Relaxed structures from a DFT study of ZnEt2 adsorbed on AlN(0001), with NH2 on three in four of the top Al atoms and NH3 on the rest

They can include metastable forms and reference structures, such as a clean host or a free molecule. Learned potentials proposed many of the starting structures, and made any amorphous part.

A slab (Al48C4H46N60Zn), relaxed in r2SCAN+rVV10 with the first 57 atoms held:
159
Lattice="10.7517 0 0 -5.3759 9.3113 0 0 0 36" pbc="T T F"
H 1.787 0.009 5
H -0.886 1.552 5
H 1.786 3.095 5
H 7.163 3.113 5
H 4.49 4.656 5
H 1.787 6.216 5
H 7.163 6.199 5
H -0.885 7.759 5
H 1.787 9.303 5
N 7.169 0.002 6.022
N 4.48 1.552 6.023
N 9.854 1.552 6.022
N 1.793 3.106 6.022
N 7.169 3.103 6.022
N -0.896 4.656 6.023
N 4.478 4.656 6.022
N -3.583 6.209 6.023
N 1.793 6.206 6.022
N -0.897 7.76 6.023
N 4.48 7.759 6.023
N -3.583 9.31 6.023
Al 3.621 0.063 6.587
Al 0.896 1.552 6.617
Al 6.199 1.552 6.587
Al 3.62 3.041 6.587
Al -1.755 3.167 6.587
Al 0.823 4.656 6.587
Al 6.272 4.656 6.617
Al -1.755 6.144 6.587
Al 3.62 6.271 6.587
Al 0.896 7.76 6.617
Al 6.199 7.759 6.587
Al 3.621 9.248 6.587
N 3.584 0 8.482
N 8.96 0 8.482
N 0.896 1.552 8.482
N 6.272 1.552 8.482
N -1.792 3.104 8.482
N 3.584 3.104 8.482
N 0.896 4.656 8.482
N 6.272 4.656 8.482
N -1.792 6.207 8.482
N 3.584 6.207 8.482
N -4.48 7.759 8.482
N 0.896 7.759 8.482
Al 1.792 0 9.07
Al 7.168 0 9.07
Al -0.896 1.552 9.07
Al 4.48 1.552 9.07
Al 1.792 3.104 9.07
Al 7.168 3.104 9.07
Al -0.896 4.656 9.07
Al 4.48 4.656 9.07
Al -3.584 6.207 9.07
Al 1.792 6.207 9.07
Al -0.896 7.759 9.07
Al 4.48 7.759 9.07
N 1.79 0.006 10.945
N 4.484 4.652 10.95
N 7.163 6.203 10.947
N -0.889 7.757 10.946
N -0.892 1.549 10.952
N 4.481 1.554 10.959
N 1.786 3.103 10.95
N 7.169 3.108 10.951
N -0.895 4.654 10.957
N 1.794 6.212 10.951
N 4.479 7.758 10.959
N 1.788 9.309 10.951
Al 8.954 0.003 11.567
Al 0.896 1.553 11.581
Al 6.28 1.555 11.565
Al 3.575 3.108 11.564
Al 8.96 3.097 11.568
Al 0.902 4.661 11.566
Al 6.271 4.654 11.582
Al -1.797 6.211 11.553
Al 3.585 6.198 11.566
Al -4.473 7.763 11.555
Al 0.898 7.759 11.584
Al -1.793 9.303 11.552
N 6.277 1.562 13.448
N 3.563 3.101 13.448
N -1.803 6.212 13.428
N -4.469 7.769 13.431
N -1.791 9.297 13.427
N 0.898 1.552 13.46
N -1.782 3.095 13.453
N 0.901 4.674 13.451
N 6.27 4.653 13.461
N 3.596 6.191 13.451
N 0.898 7.759 13.464
N 3.573 9.308 13.451
Al 4.474 1.546 13.954
Al -0.899 4.665 13.972
Al 4.487 7.756 13.967
Al 1.804 0.006 14.065
Al 7.156 0.005 14.092
Al 9.86 1.538 14.086
Al 1.768 3.111 14.083
Al 7.178 3.111 14.092
Al 4.486 4.631 14.086
Al 1.809 6.222 14.087
Al 7.161 6.211 14.062
Al -0.897 7.749 14.067
N 7.01 0.049 15.937
N 1.851 0.069 15.946
N 9.892 1.375 15.93
N 4.443 1.465 15.875
N 1.574 3.145 15.924
N 7.299 3.208 15.935
N 4.53 4.436 15.927
N -0.942 4.748 15.904
N 7.043 6.224 15.92
N 1.941 6.349 15.93
N -0.867 7.642 15.929
N 4.563 7.728 15.895
H 0.971 0.52 16.21
H 5.235 0.879 16.172
H 3.557 1.034 16.19
H -1.839 4.353 16.214
H 7.048 5.256 16.239
H -0.879 5.751 16.18
H 5.392 7.162 16.173
H 4.672 8.69 16.232
H 4.552 2.411 16.252
H -0.164 4.195 16.274
H 3.69 7.332 16.258
H -0.043 8.144 16.258
H -3.615 8.448 16.337
H 7.177 0.902 16.448
H 9.052 1.081 16.405
H 7.962 2.627 16.425
H 1.795 3.998 16.418
H 3.68 4.161 16.4
H 2.58 5.729 16.406
H -2.922 6.64 16.406
H -1.64 8.109 16.391
H -0.374 2.08 16.469
H 1.869 2.361 16.489
H 6.45 3.303 16.477
H 5.041 5.076 16.52
H 1.119 6.478 16.505
H 1.961 8.563 16.469
H 3.329 2.51 18.174
H 6.283 7.526 18.248
H 9.792 0.002 18.4
H 5.18 0.703 18.445
Zn 2.103 0.372 18.828
C 3.379 1.825 19.026
C -4.546 8.239 19.076
C 4.825 1.358 19.246
C 4.752 8.703 19.243
H 5.526 2.198 19.308
H 4.056 7.861 19.329
H 3.058 2.419 19.89
H -4.243 7.678 19.969
H 10.001 0.003 20.14
H 4.923 0.792 20.175

A slab (Al48C4H46N60Zn), relaxed in r2SCAN+rVV10 with the first 57 atoms held:
159
Lattice="10.7517 0 0 -5.3759 9.3113 0 0 0 36" pbc="T T F"
H 1.787 0.009 5
H -0.886 1.552 5
H 1.786 3.095 5
H 7.163 3.113 5
H 4.49 4.656 5
H 1.787 6.216 5
H 7.163 6.199 5
H -0.885 7.759 5
H 1.787 9.303 5
N 7.169 0.002 6.022
N 4.48 1.552 6.023
N 9.854 1.552 6.022
N 1.793 3.106 6.022
N 7.169 3.103 6.022
N -0.896 4.656 6.023
N 4.478 4.656 6.022
N -3.583 6.209 6.023
N 1.793 6.206 6.022
N -0.897 7.76 6.023
N 4.48 7.759 6.023
N -3.583 9.31 6.023
Al 3.621 0.063 6.587
Al 0.896 1.552 6.617
Al 6.199 1.552 6.587
Al 3.62 3.041 6.587
Al -1.755 3.167 6.587
Al 0.823 4.656 6.587
Al 6.272 4.656 6.617
Al -1.755 6.144 6.587
Al 3.62 6.271 6.587
Al 0.896 7.76 6.617
Al 6.199 7.759 6.587
Al 3.621 9.248 6.587
N 3.584 0 8.482
N 8.96 0 8.482
N 0.896 1.552 8.482
N 6.272 1.552 8.482
N -1.792 3.104 8.482
N 3.584 3.104 8.482
N 0.896 4.656 8.482
N 6.272 4.656 8.482
N -1.792 6.207 8.482
N 3.584 6.207 8.482
N -4.48 7.759 8.482
N 0.896 7.759 8.482
Al 1.792 0 9.07
Al 7.168 0 9.07
Al -0.896 1.552 9.07
Al 4.48 1.552 9.07
Al 1.792 3.104 9.07
Al 7.168 3.104 9.07
Al -0.896 4.656 9.07
Al 4.48 4.656 9.07
Al -3.584 6.207 9.07
Al 1.792 6.207 9.07
Al -0.896 7.759 9.07
Al 4.48 7.759 9.07
N 1.789 0.006 10.948
N 1.788 3.1 10.947
N 4.485 4.654 10.949
N 1.791 6.213 10.948
N 7.164 6.203 10.946
N -0.889 7.76 10.947
N -0.893 1.55 10.954
N 4.482 1.553 10.957
N 7.168 3.107 10.952
N -0.895 4.654 10.957
N 4.479 7.76 10.957
N 1.79 9.31 10.954
Al 8.956 0.003 11.571
Al 0.895 1.553 11.584
Al 6.278 1.554 11.569
Al 3.578 3.108 11.56
Al 8.959 3.097 11.569
Al 0.904 4.658 11.559
Al 6.273 4.654 11.582
Al -1.795 6.214 11.553
Al 3.583 6.201 11.56
Al -4.474 7.76 11.557
Al 0.898 7.76 11.583
Al -1.794 9.306 11.555
N 3.571 3.107 13.44
N 0.906 4.663 13.438
N -1.795 6.217 13.427
N 3.587 6.197 13.438
N -4.473 7.76 13.433
N -1.795 9.306 13.431
N 0.894 1.556 13.466
N 6.274 1.559 13.457
N -1.786 3.098 13.456
N 6.274 4.652 13.461
N 0.9 7.761 13.464
N 3.578 9.306 13.459
Al 4.47 1.55 13.971
Al -0.893 4.668 13.962
Al 4.488 7.749 13.979
Al 7.158 0.003 14.092
Al 9.859 1.54 14.09
Al 1.78 3.108 14.08
Al 7.176 3.112 14.091
Al 4.485 4.646 14.069
Al -3.582 6.21 14.071
Al 1.8 6.215 14.075
Al -0.898 7.759 14.069
Al -3.581 9.31 14.071
N 7.03 0.046 15.938
N 1.827 0.063 15.932
N 9.898 1.409 15.936
N 4.387 1.557 15.903
N 7.276 3.202 15.936
N 4.508 4.535 15.927
N -0.84 4.759 15.888
N 7.103 6.21 15.929
N 1.882 6.286 15.937
N -0.859 7.702 15.93
N 4.529 7.663 15.916
N 1.682 3.138 15.955
H 0.934 0.463 16.226
H 3.502 1.092 16.183
H 4.409 2.54 16.224
H -0.007 4.246 16.217
H 7.189 5.24 16.237
H -0.79 5.763 16.155
H 5.375 7.126 16.191
H 3.666 7.188 16.232
H -0.062 8.266 16.228
H 5.175 1.032 16.288
H 1.675 2.189 16.319
H -1.688 4.354 16.286
H 5.332 4.968 16.331
H 1.088 6.777 16.335
H 4.589 8.607 16.301
H 7.162 0.938 16.394
H 9.064 1.088 16.407
H 7.995 2.668 16.402
H 2.512 3.539 16.381
H 3.744 5.032 16.37
H 1.849 5.378 16.387
H -2.881 6.674 16.4
H -1.646 8.137 16.397
H -3.528 8.475 16.398
H -0.399 2.106 16.51
H 6.459 3.248 16.53
H 2.034 8.624 16.522
H -1.414 3.145 18.184
H 3.257 2.072 18.363
H 3.178 4.672 18.437
H -1.526 5.74 18.388
Zn 0.871 3.858 19.022
C -1.063 3.698 19.061
H 7.86 4.913 19.127
C 3.519 2.682 19.23
H 4.608 2.806 19.221
C 2.785 4.029 19.232
C -1.804 5.037 19.177
H -1.318 3.063 19.918
H 3.27 2.09 20.114
H -1.583 5.532 20.126
H 2.992 4.564 20.166

A slab (Al48C4H46N60Zn), relaxed in r2SCAN+rVV10 with the first 57 atoms held:
159
Lattice="10.7517 0 0 -5.3759 9.3113 0 0 0 36" pbc="T T F"
H 1.787 0.009 5
H -0.886 1.552 5
H 1.786 3.095 5
H 7.163 3.113 5
H 4.49 4.656 5
H 1.787 6.216 5
H 7.163 6.199 5
H -0.885 7.759 5
H 1.787 9.303 5
N 7.169 0.002 6.022
N 4.48 1.552 6.023
N 9.854 1.552 6.022
N 1.793 3.106 6.022
N 7.169 3.103 6.022
N -0.896 4.656 6.023
N 4.478 4.656 6.022
N -3.583 6.209 6.023
N 1.793 6.206 6.022
N -0.897 7.76 6.023
N 4.48 7.759 6.023
N -3.583 9.31 6.023
Al 3.621 0.063 6.587
Al 0.896 1.552 6.617
Al 6.199 1.552 6.587
Al 3.62 3.041 6.587
Al -1.755 3.167 6.587
Al 0.823 4.656 6.587
Al 6.272 4.656 6.617
Al -1.755 6.144 6.587
Al 3.62 6.271 6.587
Al 0.896 7.76 6.617
Al 6.199 7.759 6.587
Al 3.621 9.248 6.587
N 3.584 0 8.482
N 8.96 0 8.482
N 0.896 1.552 8.482
N 6.272 1.552 8.482
N -1.792 3.104 8.482
N 3.584 3.104 8.482
N 0.896 4.656 8.482
N 6.272 4.656 8.482
N -1.792 6.207 8.482
N 3.584 6.207 8.482
N -4.48 7.759 8.482
N 0.896 7.759 8.482
Al 1.792 0 9.07
Al 7.168 0 9.07
Al -0.896 1.552 9.07
Al 4.48 1.552 9.07
Al 1.792 3.104 9.07
Al 7.168 3.104 9.07
Al -0.896 4.656 9.07
Al 4.48 4.656 9.07
Al -3.584 6.207 9.07
Al 1.792 6.207 9.07
Al -0.896 7.759 9.07
Al 4.48 7.759 9.07
N 1.791 0.007 10.947
N 7.162 6.202 10.946
N -0.89 7.757 10.945
N -0.892 1.548 10.952
N 4.48 1.553 10.959
N 1.787 3.102 10.95
N 7.168 3.108 10.952
N -0.895 4.654 10.958
N 4.484 4.651 10.95
N 1.794 6.212 10.95
N 4.479 7.759 10.957
N 1.788 9.31 10.951
Al 8.954 0.003 11.568
Al 0.895 1.554 11.584
Al 6.278 1.556 11.567
Al 3.576 3.108 11.567
Al 8.959 3.095 11.567
Al 0.903 4.66 11.565
Al 6.271 4.654 11.585
Al -1.798 6.212 11.552
Al 3.587 6.199 11.565
Al -4.473 7.762 11.554
Al 0.897 7.759 11.579
Al -1.792 9.304 11.554
N 0.902 4.674 13.448
N -1.804 6.212 13.428
N 3.6 6.193 13.447
N -4.469 7.767 13.428
N -1.788 9.296 13.431
N 0.896 1.554 13.463
N 6.275 1.562 13.451
N -1.784 3.094 13.451
N 3.564 3.101 13.451
N 6.271 4.654 13.465
N 0.895 7.759 13.456
N 3.573 9.306 13.453
Al 4.474 1.546 13.967
Al -0.899 4.663 13.963
Al 4.49 7.756 13.972
Al 1.8 0.004 14.064
Al 7.154 0.002 14.086
Al 9.858 1.537 14.092
Al 1.768 3.112 14.088
Al 7.178 3.111 14.093
Al 4.485 4.633 14.089
Al 1.811 6.226 14.074
Al 7.16 6.213 14.066
Al -0.895 7.745 14.062
N 1.876 0.1 15.924
N 6.999 0.051 15.932
N 9.886 1.384 15.935
N 4.412 1.492 15.894
N 1.578 3.172 15.93
N 7.292 3.213 15.938
N 4.532 4.455 15.932
N -0.945 4.735 15.891
N 7.052 6.237 15.928
N 1.952 6.375 15.909
N -0.845 7.663 15.94
N 4.588 7.749 15.903
H 1.032 0.572 16.244
H 5.19 0.916 16.233
H 3.507 1.056 16.169
H -1.846 4.346 16.2
H -0.866 5.724 16.191
H 5.425 7.192 16.178
H -0.019 8.213 16.191
H 4.694 8.723 16.215
H 4.505 2.446 16.258
H -0.172 4.166 16.252
H 7.077 5.271 16.253
H 3.719 7.35 16.271
H 7.17 0.927 16.404
H 9.055 1.101 16.431
H 7.953 2.64 16.44
H 1.781 4.041 16.404
H 3.681 4.212 16.419
H 2.589 5.754 16.386
H -2.915 6.674 16.398
H -1.61 8.182 16.36
H -3.523 8.522 16.409
H -0.352 2.071 16.473
H 1.878 2.405 16.516
H 6.44 3.32 16.473
H 5.062 5.099 16.505
H 1.133 6.497 16.489
H 2.006 8.591 16.463
H 0.509 5.167 18.161
H 3.578 0.137 18.261
H 5.954 1.15 18.39
H 2.681 6.47 18.612
Zn -0.28 7.499 18.843
C 0.639 5.798 19.044
C -1.106 9.238 19.083
C 5.272 1.079 19.241
H 4.776 2.051 19.338
C 2.131 5.924 19.384
H 2.613 4.947 19.496
H 0.128 5.262 19.855
H -1.735 9.183 19.98
H 5.896 0.95 20.129
H 2.287 6.464 20.321

A slab (Al48C4H46N60Zn), relaxed in r2SCAN+rVV10 with the first 57 atoms held:
159
Lattice="10.7517 0 0 -5.3759 9.3113 0 0 0 36" pbc="T T F"
H 1.787 0.009 5
H -0.886 1.552 5
H 1.786 3.095 5
H 7.163 3.113 5
H 4.49 4.656 5
H 1.787 6.216 5
H 7.163 6.199 5
H -0.885 7.759 5
H 1.787 9.303 5
N 7.169 0.002 6.022
N 4.48 1.552 6.023
N 9.854 1.552 6.022
N 1.793 3.106 6.022
N 7.169 3.103 6.022
N -0.896 4.656 6.023
N 4.478 4.656 6.022
N -3.583 6.209 6.023
N 1.793 6.206 6.022
N -0.897 7.76 6.023
N 4.48 7.759 6.023
N -3.583 9.31 6.023
Al 3.621 0.063 6.587
Al 0.896 1.552 6.617
Al 6.199 1.552 6.587
Al 3.62 3.041 6.587
Al -1.755 3.167 6.587
Al 0.823 4.656 6.587
Al 6.272 4.656 6.617
Al -1.755 6.144 6.587
Al 3.62 6.271 6.587
Al 0.896 7.76 6.617
Al 6.199 7.759 6.587
Al 3.621 9.248 6.587
N 3.584 0 8.482
N 8.96 0 8.482
N 0.896 1.552 8.482
N 6.272 1.552 8.482
N -1.792 3.104 8.482
N 3.584 3.104 8.482
N 0.896 4.656 8.482
N 6.272 4.656 8.482
N -1.792 6.207 8.482
N 3.584 6.207 8.482
N -4.48 7.759 8.482
N 0.896 7.759 8.482
Al 1.792 0 9.07
Al 7.168 0 9.07
Al -0.896 1.552 9.07
Al 4.48 1.552 9.07
Al 1.792 3.104 9.07
Al 7.168 3.104 9.07
Al -0.896 4.656 9.07
Al 4.48 4.656 9.07
Al -3.584 6.207 9.07
Al 1.792 6.207 9.07
Al -0.896 7.759 9.07
Al 4.48 7.759 9.07
N 1.79 0.005 10.947
N -0.89 1.551 10.948
N 7.164 3.109 10.947
N 7.163 6.204 10.948
N -0.89 7.757 10.948
N 1.789 9.306 10.947
N 4.478 1.553 10.957
N 1.789 3.103 10.954
N -0.894 4.656 10.956
N 4.482 4.655 10.954
N 1.793 6.21 10.954
N 4.48 7.757 10.958
Al 8.957 0.004 11.558
Al 0.899 1.553 11.582
Al 6.278 1.551 11.555
Al 3.579 3.108 11.57
Al 8.957 3.1 11.555
Al 0.9 4.658 11.573
Al 6.27 4.657 11.583
Al -1.798 6.211 11.558
Al 3.584 6.202 11.572
Al -4.473 7.762 11.56
Al 0.897 7.758 11.582
Al -1.794 9.304 11.556
N 8.955 0.005 13.436
N 6.278 1.549 13.432
N 8.954 3.099 13.429
N -1.803 6.209 13.436
N -4.47 7.767 13.439
N -1.79 9.3 13.433
N 0.901 1.554 13.462
N 3.577 3.101 13.458
N 0.895 4.664 13.463
N 6.268 4.657 13.464
N 3.591 6.204 13.462
N 0.899 7.757 13.461
Al 4.486 1.542 13.969
Al -0.91 4.653 13.98
Al 4.486 7.77 13.978
Al 1.801 0.008 14.073
Al 7.165 0.003 14.073
Al -0.897 1.553 14.064
Al 1.782 3.107 14.094
Al 7.169 3.102 14.069
Al 4.484 4.644 14.094
Al 1.8 6.217 14.093
Al 7.159 6.21 14.074
Al -0.893 7.749 14.063
N 1.892 0.091 15.933
N -0.852 1.495 15.917
N 4.513 1.462 15.903
N 7.199 3.146 15.928
N 1.657 3.154 15.94
N 4.511 4.509 15.94
N -1.007 4.657 15.917
N 7.053 6.235 15.935
N 1.905 6.317 15.942
N -0.853 7.635 15.915
N 4.564 7.842 15.914
N 1.758 9.309 15.95
H 5.344 0.928 16.203
H 3.642 0.989 16.208
H -0.054 2.053 16.223
H 6.312 3.546 16.238
H -1.895 4.194 16.194
H -0.984 5.643 16.23
H 5.411 7.326 16.216
H 1.853 8.321 16.207
H 4.619 8.843 16.187
H 7.972 0.418 16.339
H 1.096 0.576 16.334
H 4.57 2.408 16.286
H -0.223 4.13 16.306
H 7.022 5.3 16.327
H 3.724 7.43 16.322
H -0.032 8.065 16.327
H 9.12 1.919 16.405
H 7.223 2.235 16.373
H 1.769 4.045 16.401
H 3.675 4.179 16.4
H 2.618 5.762 16.393
H -2.9 6.655 16.397
H -1.617 8.096 16.394
H -3.501 8.502 16.399
H 2.026 2.422 16.532
H 4.967 5.195 16.526
H 1.076 6.33 16.521
H -1.126 9.293 18.244
H 9.187 0.262 18.268
H 8.474 2.737 18.403
H -0.391 6.863 18.542
Zn 6.722 0.167 18.867
C 8.587 0.653 19.096
C -0.517 8.978 19.096
C 8.85 2.158 19.251
H -0.832 2.378 19.343
C -0.735 7.484 19.373
H -1.792 7.244 19.53
H 4.484 0.25 19.947
H 8.946 0.13 19.99
H 8.363 2.561 20.143
H -0.198 7.155 20.266

A slab (Al48C4H46N60Zn), relaxed in r2SCAN+rVV10 with the first 57 atoms held:
159
Lattice="10.7517 0 0 -5.3759 9.3113 0 0 0 36" pbc="T T F"
H 1.787 0.009 5
H -0.886 1.552 5
H 1.786 3.095 5
H 7.163 3.113 5
H 4.49 4.656 5
H 1.787 6.216 5
H 7.163 6.199 5
H -0.885 7.759 5
H 1.787 9.303 5
N 7.169 0.002 6.022
N 4.48 1.552 6.023
N 9.854 1.552 6.022
N 1.793 3.106 6.022
N 7.169 3.103 6.022
N -0.896 4.656 6.023
N 4.478 4.656 6.022
N -3.583 6.209 6.023
N 1.793 6.206 6.022
N -0.897 7.76 6.023
N 4.48 7.759 6.023
N -3.583 9.31 6.023
Al 3.621 0.063 6.587
Al 0.896 1.552 6.617
Al 6.199 1.552 6.587
Al 3.62 3.041 6.587
Al -1.755 3.167 6.587
Al 0.823 4.656 6.587
Al 6.272 4.656 6.617
Al -1.755 6.144 6.587
Al 3.62 6.271 6.587
Al 0.896 7.76 6.617
Al 6.199 7.759 6.587
Al 3.621 9.248 6.587
N 3.584 0 8.482
N 8.96 0 8.482
N 0.896 1.552 8.482
N 6.272 1.552 8.482
N -1.792 3.104 8.482
N 3.584 3.104 8.482
N 0.896 4.656 8.482
N 6.272 4.656 8.482
N -1.792 6.207 8.482
N 3.584 6.207 8.482
N -4.48 7.759 8.482
N 0.896 7.759 8.482
Al 1.792 0 9.07
Al 7.168 0 9.07
Al -0.896 1.552 9.07
Al 4.48 1.552 9.07
Al 1.792 3.104 9.07
Al 7.168 3.104 9.07
Al -0.896 4.656 9.07
Al 4.48 4.656 9.07
Al -3.584 6.207 9.07
Al 1.792 6.207 9.07
Al -0.896 7.759 9.07
Al 4.48 7.759 9.07
N 1.791 0.005 10.968
N -0.891 1.551 10.97
N 4.483 1.556 10.986
N 1.792 3.102 10.974
N 7.166 3.107 10.969
N -0.895 4.656 10.976
N 4.484 4.651 10.974
N 1.785 6.211 10.971
N 7.166 6.199 10.964
N -0.891 7.764 10.966
N 4.478 7.755 10.975
N 1.789 9.308 10.967
Al 8.953 0.001 11.545
Al 8.955 3.102 11.549
Al -1.794 6.217 11.546
Al 3.577 6.197 11.546
Al -4.473 7.754 11.537
Al 0.898 1.553 11.554
Al 6.284 1.552 11.563
Al 3.583 3.108 11.562
Al 0.898 4.657 11.553
Al 6.274 4.653 11.577
Al 0.895 7.764 11.575
Al -1.791 9.308 11.552
N -1.79 6.221 13.438
N 3.576 6.196 13.447
N -4.474 7.755 13.433
N 3.584 9.309 13.448
N 3.574 0.004 13.459
N 0.898 1.555 13.466
N 6.287 1.552 13.471
N -1.787 3.101 13.451
N 3.57 3.105 13.488
N 0.899 4.647 13.47
N 6.274 4.652 13.479
N 0.896 7.765 13.475
Al 4.484 7.755 13.927
Al -0.894 1.548 14.012
Al 4.488 1.542 13.973
Al 1.773 3.089 14.025
Al -0.904 4.666 13.958
Al -3.596 9.305 14.021
Al 7.18 3.108 14.088
Al 4.49 4.66 14.063
Al -3.574 6.207 14.053
Al 1.793 6.218 14.052
Al -0.899 7.765 14.075
Al 1.795 9.309 14.086
N 9.784 1.471 15.907
N 4.652 1.577 15.94
N 7.286 3.223 15.948
N 4.565 4.61 15.94
N -0.998 4.759 15.91
N 1.728 6.051 15.925
N -3.617 6.27 15.928
N 4.514 7.545 15.88
N -0.839 7.671 15.939
N -3.681 9.213 15.915
N 2.008 3.324 16.02
H 3.028 3.274 16.041
H 1.851 4.401 16.036
H 4.068 6.639 16.036
N 1.842 9.25 15.953
H 8.911 0.948 16.065
H 5.476 1 16.159
H 4.859 2.547 16.226
H -1.908 4.332 16.183
H -1 5.776 16.153
H 5.474 7.35 16.224
H -3.654 8.22 16.154
H -1.149 2.371 16.342
H 5.368 5.073 16.347
H 7.116 5.336 16.329
H 0.834 6.356 16.302
H -0.016 8.136 16.309
H 2.535 0.254 16.375
H 6.455 3.512 16.448
H -2.791 6.657 16.371
H 4.016 8.229 16.449
H 1.842 8.352 16.42
H 7.68 2.491 16.523
H -0.264 4.337 16.471
H -1.582 8.016 16.538
H 3.93 1.239 16.585
H 3.805 4.824 16.571
H 2.401 6.408 16.592
H 7.174 0.636 16.685
Zn 0.23 0.504 17.189
C 1.603 2.865 17.38
H 1.965 1.84 17.526
H 0.512 2.869 17.46
H 1.846 4.749 18.445
C 2.18 3.711 18.506
H 3.272 3.685 18.5
H 5.805 7.15 18.807
H 4.099 7.59 18.911
C -5.292 9.3 19.065
C 5.098 7.828 19.297
H 1.056 0.197 19.531
H 1.845 3.302 19.462
H 10.109 0.632 19.573
H 5.091 7.568 20.36

A slab (Al48C4H46N60Zn), relaxed in r2SCAN+rVV10 with the first 57 atoms held:
159
Lattice="10.7517 0 0 -5.3759 9.3113 0 0 0 36" pbc="T T F"
H 1.787 0.009 5
H -0.886 1.552 5
H 1.786 3.095 5
H 7.163 3.113 5
H 4.49 4.656 5
H 1.787 6.216 5
H 7.163 6.199 5
H -0.885 7.759 5
H 1.787 9.303 5
N 7.169 0.002 6.022
N 4.48 1.552 6.023
N 9.854 1.552 6.022
N 1.793 3.106 6.022
N 7.169 3.103 6.022
N -0.896 4.656 6.023
N 4.478 4.656 6.022
N -3.583 6.209 6.023
N 1.793 6.206 6.022
N -0.897 7.76 6.023
N 4.48 7.759 6.023
N -3.583 9.31 6.023
Al 3.621 0.063 6.587
Al 0.896 1.552 6.617
Al 6.199 1.552 6.587
Al 3.62 3.041 6.587
Al -1.755 3.167 6.587
Al 0.823 4.656 6.587
Al 6.272 4.656 6.617
Al -1.755 6.144 6.587
Al 3.62 6.271 6.587
Al 0.896 7.76 6.617
Al 6.199 7.759 6.587
Al 3.621 9.248 6.587
N 3.584 0 8.482
N 8.96 0 8.482
N 0.896 1.552 8.482
N 6.272 1.552 8.482
N -1.792 3.104 8.482
N 3.584 3.104 8.482
N 0.896 4.656 8.482
N 6.272 4.656 8.482
N -1.792 6.207 8.482
N 3.584 6.207 8.482
N -4.48 7.759 8.482
N 0.896 7.759 8.482
Al 1.792 0 9.07
Al 7.168 0 9.07
Al -0.896 1.552 9.07
Al 4.48 1.552 9.07
Al 1.792 3.104 9.07
Al 7.168 3.104 9.07
Al -0.896 4.656 9.07
Al 4.48 4.656 9.07
Al -3.584 6.207 9.07
Al 1.792 6.207 9.07
Al -0.896 7.759 9.07
Al 4.48 7.759 9.07
N 1.791 0.005 10.969
N -0.891 1.552 10.972
N 4.483 1.556 10.988
N 1.792 3.102 10.976
N 7.165 3.107 10.971
N -0.895 4.657 10.978
N 4.484 4.651 10.975
N 1.785 6.211 10.972
N 7.165 6.199 10.965
N -0.891 7.765 10.967
N 4.478 7.755 10.976
N 1.788 9.308 10.968
Al 8.953 0.001 11.541
Al 8.954 3.103 11.547
Al -1.794 6.218 11.544
Al 3.577 6.197 11.544
Al -4.472 7.754 11.536
Al 0.898 1.553 11.552
Al 6.284 1.552 11.562
Al 3.583 3.108 11.561
Al 0.898 4.657 11.551
Al 6.274 4.653 11.576
Al 0.894 7.764 11.574
Al -1.792 9.308 11.552
N -1.788 3.102 13.448
N -1.791 6.222 13.437
N 3.575 6.195 13.445
N -4.473 7.756 13.432
N 3.584 9.309 13.445
N 3.574 0.004 13.459
N 0.898 1.555 13.466
N 6.287 1.551 13.471
N 3.569 3.105 13.489
N 0.899 4.648 13.469
N 6.273 4.653 13.48
N 0.897 7.764 13.474
Al 4.485 7.754 13.919
Al -0.895 1.549 14.008
Al 4.488 1.542 13.972
Al 1.772 3.089 14.022
Al -0.905 4.666 13.953
Al 1.793 6.218 14.049
Al -3.596 9.306 14.022
Al 7.18 3.108 14.086
Al 4.489 4.66 14.063
Al -3.574 6.208 14.054
Al -0.899 7.765 14.073
Al 1.796 9.308 14.083
N 9.776 1.473 15.899
N 4.655 1.58 15.936
N 7.288 3.221 15.947
N 4.567 4.618 15.939
N -0.998 4.759 15.905
N 1.731 6.052 15.922
N -3.615 6.27 15.928
N 4.506 7.549 15.871
N -0.84 7.67 15.936
N -3.686 9.218 15.916
N 2 3.322 16.02
H 3.018 3.255 16.048
H 1.855 4.398 16.032
H 4.087 6.629 16.021
N 1.871 9.237 15.951
H 8.906 0.943 16.055
H -1.004 5.776 16.147
H 5.486 1.017 16.153
H 4.856 2.551 16.222
H -1.907 4.328 16.177
H 5.462 7.384 16.23
H -3.649 8.225 16.158
H -1.165 2.372 16.332
H 5.366 5.086 16.348
H 7.12 5.338 16.33
H 0.839 6.355 16.306
H -0.015 8.129 16.307
H 2.52 0.27 16.39
H 6.455 3.52 16.438
H -2.79 6.661 16.368
H 3.976 8.224 16.422
H 1.829 8.329 16.396
H 7.658 2.474 16.517
H -0.261 4.339 16.463
H -1.578 8.03 16.532
H 3.947 1.231 16.599
H 3.807 4.806 16.579
H 2.411 6.399 16.586
H 7.152 0.606 16.695
Zn 0.221 0.501 17.181
H 0.488 2.873 17.448
C 1.579 2.872 17.38
H 1.946 1.85 17.539
H 1.814 4.766 18.432
C 2.146 3.728 18.503
H 3.238 3.697 18.508
H 5.662 7.126 18.784
H 3.966 7.614 18.835
C 5.37 9.285 19.045
C 4.958 7.822 19.255
H 0.953 0.151 19.548
H 10.019 0.632 19.533
H 1.804 3.327 19.46
H 4.908 7.555 20.314
